Relaxed structures from a DFT study of the solute Cd on the (100) surface of Ni (Fm-3m); unreconstructed, with the step along [011], on the vicinal (9 -1 1) surface with terraces 11.0 Å wide, one Cd per 7.3 Å of step

They can include metastable forms, forms that only their symmetry keeps from distorting, and reference structures, such as a clean host or a free molecule. Many lattices were held, and may come from another functional.

A slab (27 Ni atoms, net moment 18.2 μB), relaxed in PBEsol with the first 13 atoms held:
27
Lattice="2.4481 0 0 1.224 11.1515 0 0 0 23.9" pbc="T T F"
Ni 1.224 2.015 5.51
Ni 1.224 4.434 5.89
Ni 1.224 6.852 6.27
Ni 1.224 9.271 6.65
Ni 2.448 0.537 7.03
Ni 2.448 2.956 7.41
Ni 2.448 5.374 7.79
Ni 2.448 7.793 8.17
Ni 2.448 10.211 8.55
Ni 1.224 1.478 8.93
Ni 1.224 3.896 9.31
Ni 1.224 6.315 9.69
Ni 1.224 8.733 10.07
Ni 0 0.002 10.459
Ni 2.448 2.415 10.832
Ni 2.448 4.829 11.21
Ni 2.448 7.252 11.584
Ni 2.448 9.683 11.987
Ni 1.224 0.931 12.381
Ni 1.224 3.35 12.746
Ni 1.224 5.763 13.111
Ni 1.224 8.185 13.472
Ni 1.224 10.644 13.928
Ni 2.448 1.894 14.215
Ni 2.448 4.31 14.584
Ni 2.448 6.717 14.944
Ni 2.448 9.099 15.278

A slab (1 Cd and 80 Ni atoms, net moment 51.2 μB), relaxed in PBEsol with the first 39 atoms held:
81
Lattice="7.3442 0 0 3.6721 11.1515 0 0 0 23.9" pbc="T T F"
Ni 1.224 2.015 5.51
Ni 3.672 2.015 5.51
Ni 6.12 2.015 5.51
Ni 3.672 4.434 5.89
Ni 6.12 4.434 5.89
Ni 8.568 4.434 5.89
Ni 3.672 6.852 6.27
Ni 6.12 6.852 6.27
Ni 8.568 6.852 6.27
Ni 3.672 9.271 6.65
Ni 6.12 9.271 6.65
Ni 8.568 9.271 6.65
Ni 2.448 0.537 7.03
Ni 4.896 0.537 7.03
Ni 7.344 0.537 7.03
Ni 2.448 2.956 7.41
Ni 4.896 2.956 7.41
Ni 7.344 2.956 7.41
Ni 2.448 5.374 7.79
Ni 4.896 5.374 7.79
Ni 7.344 5.374 7.79
Ni 4.896 7.793 8.17
Ni 7.344 7.793 8.17
Ni 9.792 7.793 8.17
Ni 4.896 10.211 8.55
Ni 7.344 10.211 8.55
Ni 9.792 10.211 8.55
Ni 1.224 1.478 8.93
Ni 3.672 1.478 8.93
Ni 6.12 1.478 8.93
Ni 3.672 3.896 9.31
Ni 6.12 3.896 9.31
Ni 8.568 3.896 9.31
Ni 3.672 6.315 9.69
Ni 6.12 6.315 9.69
Ni 8.568 6.315 9.69
Ni 3.672 8.733 10.07
Ni 6.12 8.733 10.07
Ni 8.568 8.733 10.07
Ni 2.448 0.001 10.451
Ni 8.57 11.15 10.451
Ni 11.014 11.15 10.451
Ni 2.448 2.416 10.834
Ni 4.892 2.411 10.828
Ni 7.348 2.411 10.828
Ni 2.448 4.826 11.221
Ni 4.888 4.825 11.213
Ni 7.353 4.825 11.213
Ni 2.448 7.245 11.587
Ni 4.891 7.248 11.58
Ni 7.349 7.248 11.58
Ni 4.896 9.677 11.971
Ni 7.344 9.677 11.971
Ni 9.792 9.685 11.981
Ni 1.223 0.924 12.358
Ni 3.673 0.924 12.358
Ni 6.12 0.931 12.37
Ni 6.12 3.341 12.713
Ni 1.237 3.346 12.76
Ni 3.659 3.346 12.76
Ni 3.657 5.754 13.127
Ni 6.12 5.768 13.079
Ni 8.583 5.754 13.127
Ni 3.675 8.192 13.456
Ni 6.12 8.176 13.46
Ni 8.565 8.192 13.456
Ni 6.12 10.606 13.898
Ni 3.68 10.653 13.909
Ni 8.561 10.653 13.909
Ni 2.448 1.801 14.201
Ni 4.895 1.893 14.206
Ni 7.346 1.893 14.206
Ni 4.955 4.306 14.561
Ni 7.285 4.306 14.561
Ni 4.898 6.704 14.932
Ni 7.343 6.704 14.932
Ni 2.448 6.814 14.957
Cd 2.448 4.219 15.165
Ni 4.89 9.092 15.266
Ni 7.35 9.092 15.266
Ni 9.792 9.148 15.257

A slab (1 Cd and 80 Ni atoms, net moment 51.1 μB), relaxed in PBEsol with the first 39 atoms held:
81
Lattice="7.3442 0 0 3.6721 11.1515 0 0 0 23.9" pbc="T T F"
Ni 1.224 2.015 5.51
Ni 3.672 2.015 5.51
Ni 6.12 2.015 5.51
Ni 3.672 4.434 5.89
Ni 6.12 4.434 5.89
Ni 8.568 4.434 5.89
Ni 3.672 6.852 6.27
Ni 6.12 6.852 6.27
Ni 8.568 6.852 6.27
Ni 3.672 9.271 6.65
Ni 6.12 9.271 6.65
Ni 8.568 9.271 6.65
Ni 2.448 0.537 7.03
Ni 4.896 0.537 7.03
Ni 7.344 0.537 7.03
Ni 2.448 2.956 7.41
Ni 4.896 2.956 7.41
Ni 7.344 2.956 7.41
Ni 2.448 5.374 7.79
Ni 4.896 5.374 7.79
Ni 7.344 5.374 7.79
Ni 4.896 7.793 8.17
Ni 7.344 7.793 8.17
Ni 9.792 7.793 8.17
Ni 4.896 10.211 8.55
Ni 7.344 10.211 8.55
Ni 9.792 10.211 8.55
Ni 1.224 1.478 8.93
Ni 3.672 1.478 8.93
Ni 6.12 1.478 8.93
Ni 3.672 3.896 9.31
Ni 6.12 3.896 9.31
Ni 8.568 3.896 9.31
Ni 3.672 6.315 9.69
Ni 6.12 6.315 9.69
Ni 8.568 6.315 9.69
Ni 3.672 8.733 10.07
Ni 6.12 8.733 10.07
Ni 8.568 8.733 10.07
Ni 6.124 11.147 10.465
Ni 8.568 11.15 10.47
Ni 11.013 11.147 10.465
Ni 2.448 2.401 10.831
Ni 4.896 2.405 10.832
Ni 7.345 2.401 10.831
Ni 2.443 4.829 11.196
Ni 4.896 4.83 11.193
Ni 7.35 4.829 11.196
Ni 2.44 7.258 11.587
Ni 4.896 7.253 11.581
Ni 7.352 7.258 11.587
Ni 4.896 9.663 11.972
Ni 7.357 9.679 12.001
Ni 9.779 9.679 12.001
Ni 1.224 0.905 12.382
Ni 3.681 0.933 12.4
Ni 6.111 0.933 12.4
Ni 1.224 3.322 12.732
Ni 3.662 3.37 12.707
Ni 6.13 3.37 12.707
Ni 8.568 5.739 13.092
Ni 3.669 5.771 13.078
Ni 6.124 5.771 13.078
Ni 3.66 8.179 13.47
Ni 6.133 8.179 13.47
Ni 8.568 8.178 13.524
Ni 3.712 10.587 13.917
Ni 6.081 10.587 13.917
Ni 2.458 1.863 14.212
Ni 7.335 1.863 14.212
Ni 4.896 2.142 14.251
Cd 8.568 10.833 14.483
Ni 2.456 4.263 14.561
Ni 7.336 4.263 14.561
Ni 4.896 4.42 14.582
Ni 2.448 6.615 14.937
Ni 7.344 6.615 14.937
Ni 4.896 6.748 14.939
Ni 4.896 9.091 15.309
Ni 7.252 8.879 15.416
Ni 9.884 8.879 15.416

A slab (1 Cd and 80 Ni atoms, net moment 51.3 μB), relaxed in PBEsol with the first 39 atoms held:
81
Lattice="7.3442 0 0 3.6721 11.1515 0 0 0 23.9" pbc="T T F"
Ni 1.224 2.015 5.51
Ni 3.672 2.015 5.51
Ni 6.12 2.015 5.51
Ni 3.672 4.434 5.89
Ni 6.12 4.434 5.89
Ni 8.568 4.434 5.89
Ni 3.672 6.852 6.27
Ni 6.12 6.852 6.27
Ni 8.568 6.852 6.27
Ni 3.672 9.271 6.65
Ni 6.12 9.271 6.65
Ni 8.568 9.271 6.65
Ni 2.448 0.537 7.03
Ni 4.896 0.537 7.03
Ni 7.344 0.537 7.03
Ni 2.448 2.956 7.41
Ni 4.896 2.956 7.41
Ni 7.344 2.956 7.41
Ni 2.448 5.374 7.79
Ni 4.896 5.374 7.79
Ni 7.344 5.374 7.79
Ni 4.896 7.793 8.17
Ni 7.344 7.793 8.17
Ni 9.792 7.793 8.17
Ni 4.896 10.211 8.55
Ni 7.344 10.211 8.55
Ni 9.792 10.211 8.55
Ni 1.224 1.478 8.93
Ni 3.672 1.478 8.93
Ni 6.12 1.478 8.93
Ni 3.672 3.896 9.31
Ni 6.12 3.896 9.31
Ni 8.568 3.896 9.31
Ni 3.672 6.315 9.69
Ni 6.12 6.315 9.69
Ni 8.568 6.315 9.69
Ni 3.672 8.733 10.07
Ni 6.12 8.733 10.07
Ni 8.568 8.733 10.07
Ni 6.12 11.149 10.456
Ni 3.671 11.15 10.456
Ni 8.569 11.15 10.456
Ni 2.448 2.41 10.832
Ni 4.898 2.413 10.828
Ni 7.342 2.413 10.828
Ni 2.448 4.829 11.209
Ni 4.897 4.826 11.207
Ni 7.344 4.826 11.207
Ni 4.891 7.245 11.58
Ni 7.349 7.245 11.58
Ni 2.448 7.254 11.589
Ni 4.892 9.675 11.985
Ni 7.349 9.675 11.985
Ni 9.792 9.676 11.989
Ni 1.222 0.933 12.367
Ni 3.675 0.933 12.367
Ni 6.12 0.93 12.374
Ni 1.22 3.345 12.736
Ni 3.676 3.345 12.736
Ni 6.12 3.346 12.742
Ni 3.673 5.762 13.103
Ni 6.12 5.759 13.103
Ni 8.568 5.762 13.103
Ni 6.12 8.172 13.44
Ni 3.656 8.187 13.498
Ni 8.585 8.187 13.498
Ni 3.675 10.641 13.896
Ni 8.566 10.641 13.896
Ni 6.12 10.653 13.893
Ni 2.448 1.887 14.205
Ni 4.897 1.89 14.212
Ni 7.344 1.89 14.212
Ni 2.448 4.282 14.573
Ni 4.894 4.31 14.578
Ni 7.347 4.31 14.578
Ni 2.448 6.651 14.943
Ni 4.9 6.719 14.935
Ni 7.34 6.719 14.935
Ni 4.96 9.112 15.253
Ni 7.28 9.112 15.253
Cd 9.792 9.178 15.788

A slab (1 Cd and 81 Ni atoms, net moment 52 μB), relaxed in PBEsol with the first 39 atoms held:
82
Lattice="7.3442 0 0 3.6721 11.1515 0 0 0 23.9" pbc="T T F"
Ni 1.224 2.015 5.51
Ni 3.672 2.015 5.51
Ni 6.12 2.015 5.51
Ni 3.672 4.434 5.89
Ni 6.12 4.434 5.89
Ni 8.568 4.434 5.89
Ni 3.672 6.852 6.27
Ni 6.12 6.852 6.27
Ni 8.568 6.852 6.27
Ni 3.672 9.271 6.65
Ni 6.12 9.271 6.65
Ni 8.568 9.271 6.65
Ni 2.448 0.537 7.03
Ni 4.896 0.537 7.03
Ni 7.344 0.537 7.03
Ni 2.448 2.956 7.41
Ni 4.896 2.956 7.41
Ni 7.344 2.956 7.41
Ni 2.448 5.374 7.79
Ni 4.896 5.374 7.79
Ni 7.344 5.374 7.79
Ni 4.896 7.793 8.17
Ni 7.344 7.793 8.17
Ni 9.792 7.793 8.17
Ni 4.896 10.211 8.55
Ni 7.344 10.211 8.55
Ni 9.792 10.211 8.55
Ni 1.224 1.478 8.93
Ni 3.672 1.478 8.93
Ni 6.12 1.478 8.93
Ni 3.672 3.896 9.31
Ni 6.12 3.896 9.31
Ni 8.568 3.896 9.31
Ni 3.672 6.315 9.69
Ni 6.12 6.315 9.69
Ni 8.568 6.315 9.69
Ni 3.672 8.733 10.07
Ni 6.12 8.733 10.07
Ni 8.568 8.733 10.07
Ni 0 0 10.456
Ni 2.448 0 10.454
Ni 4.896 0 10.456
Ni 2.448 2.41 10.833
Ni 4.896 2.411 10.834
Ni 7.344 2.411 10.834
Ni 2.448 4.828 11.208
Ni 4.896 4.826 11.208
Ni 7.344 4.826 11.208
Ni 2.448 7.246 11.586
Ni 4.899 7.244 11.582
Ni 7.342 7.244 11.582
Ni 4.898 9.676 11.978
Ni 7.342 9.676 11.978
Ni 9.792 9.675 11.977
Ni 1.224 0.928 12.377
Ni 3.672 0.928 12.377
Ni 6.12 0.931 12.374
Ni 1.225 3.346 12.742
Ni 3.671 3.346 12.742
Ni 6.12 3.35 12.745
Ni 3.674 5.756 13.109
Ni 6.12 5.763 13.11
Ni 8.567 5.756 13.109
Ni 3.674 8.176 13.465
Ni 6.12 8.188 13.476
Ni 8.567 8.176 13.465
Ni 3.691 10.619 13.901
Ni 6.12 10.637 13.921
Ni 8.55 10.619 13.901
Ni 2.448 1.881 14.217
Ni 4.887 1.902 14.229
Ni 7.354 1.902 14.229
Ni 2.448 4.295 14.581
Ni 4.896 4.312 14.585
Ni 7.344 4.312 14.585
Ni 2.448 6.698 14.939
Ni 4.895 6.719 14.943
Ni 7.346 6.719 14.943
Ni 4.894 9.104 15.288
Ni 7.347 9.104 15.288
Ni 9.792 9.068 15.295
Cd 6.12 0.418 16.04

A slab (1 Cd and 81 Ni atoms, net moment 52.2 μB), relaxed in PBEsol with the first 39 atoms held:
82
Lattice="7.3442 0 0 3.6721 11.1515 0 0 0 23.9" pbc="T T F"
Ni 1.224 2.015 5.51
Ni 3.672 2.015 5.51
Ni 6.12 2.015 5.51
Ni 3.672 4.434 5.89
Ni 6.12 4.434 5.89
Ni 8.568 4.434 5.89
Ni 3.672 6.852 6.27
Ni 6.12 6.852 6.27
Ni 8.568 6.852 6.27
Ni 3.672 9.271 6.65
Ni 6.12 9.271 6.65
Ni 8.568 9.271 6.65
Ni 2.448 0.537 7.03
Ni 4.896 0.537 7.03
Ni 7.344 0.537 7.03
Ni 2.448 2.956 7.41
Ni 4.896 2.956 7.41
Ni 7.344 2.956 7.41
Ni 2.448 5.374 7.79
Ni 4.896 5.374 7.79
Ni 7.344 5.374 7.79
Ni 4.896 7.793 8.17
Ni 7.344 7.793 8.17
Ni 9.792 7.793 8.17
Ni 4.896 10.211 8.55
Ni 7.344 10.211 8.55
Ni 9.792 10.211 8.55
Ni 1.224 1.478 8.93
Ni 3.672 1.478 8.93
Ni 6.12 1.478 8.93
Ni 3.672 3.896 9.31
Ni 6.12 3.896 9.31
Ni 8.568 3.896 9.31
Ni 3.672 6.315 9.69
Ni 6.12 6.315 9.69
Ni 8.568 6.315 9.69
Ni 3.672 8.733 10.07
Ni 6.12 8.733 10.07
Ni 8.568 8.733 10.07
Ni 2.449 0 10.456
Ni 4.896 0 10.456
Ni 7.343 0 10.456
Ni 2.448 2.41 10.835
Ni 4.896 2.41 10.831
Ni 7.345 2.41 10.835
Ni 2.447 4.825 11.213
Ni 4.896 4.827 11.207
Ni 7.345 4.825 11.213
Ni 2.449 7.246 11.583
Ni 4.896 7.246 11.583
Ni 7.344 7.246 11.583
Ni 4.896 9.679 11.985
Ni 7.344 9.679 11.985
Ni 9.792 9.679 11.985
Ni 1.224 0.924 12.377
Ni 3.673 0.926 12.376
Ni 6.12 0.926 12.376
Ni 1.224 3.343 12.748
Ni 3.674 3.346 12.742
Ni 6.118 3.346 12.742
Ni 3.672 5.758 13.108
Ni 6.12 5.758 13.108
Ni 8.568 5.758 13.11
Ni 3.672 8.18 13.464
Ni 6.12 8.18 13.464
Ni 8.568 8.182 13.463
Ni 3.673 10.632 13.922
Ni 6.119 10.632 13.922
Ni 8.568 10.642 13.921
Ni 2.466 1.867 14.221
Ni 4.896 1.886 14.218
Ni 7.326 1.867 14.221
Ni 2.467 4.32 14.597
Ni 4.896 4.299 14.587
Ni 7.325 4.32 14.597
Ni 2.448 6.723 14.943
Ni 4.896 6.708 14.939
Ni 7.345 6.723 14.943
Ni 4.896 9.093 15.27
Ni 7.346 9.1 15.269
Ni 9.791 9.1 15.269
Cd 1.224 2.797 16.327
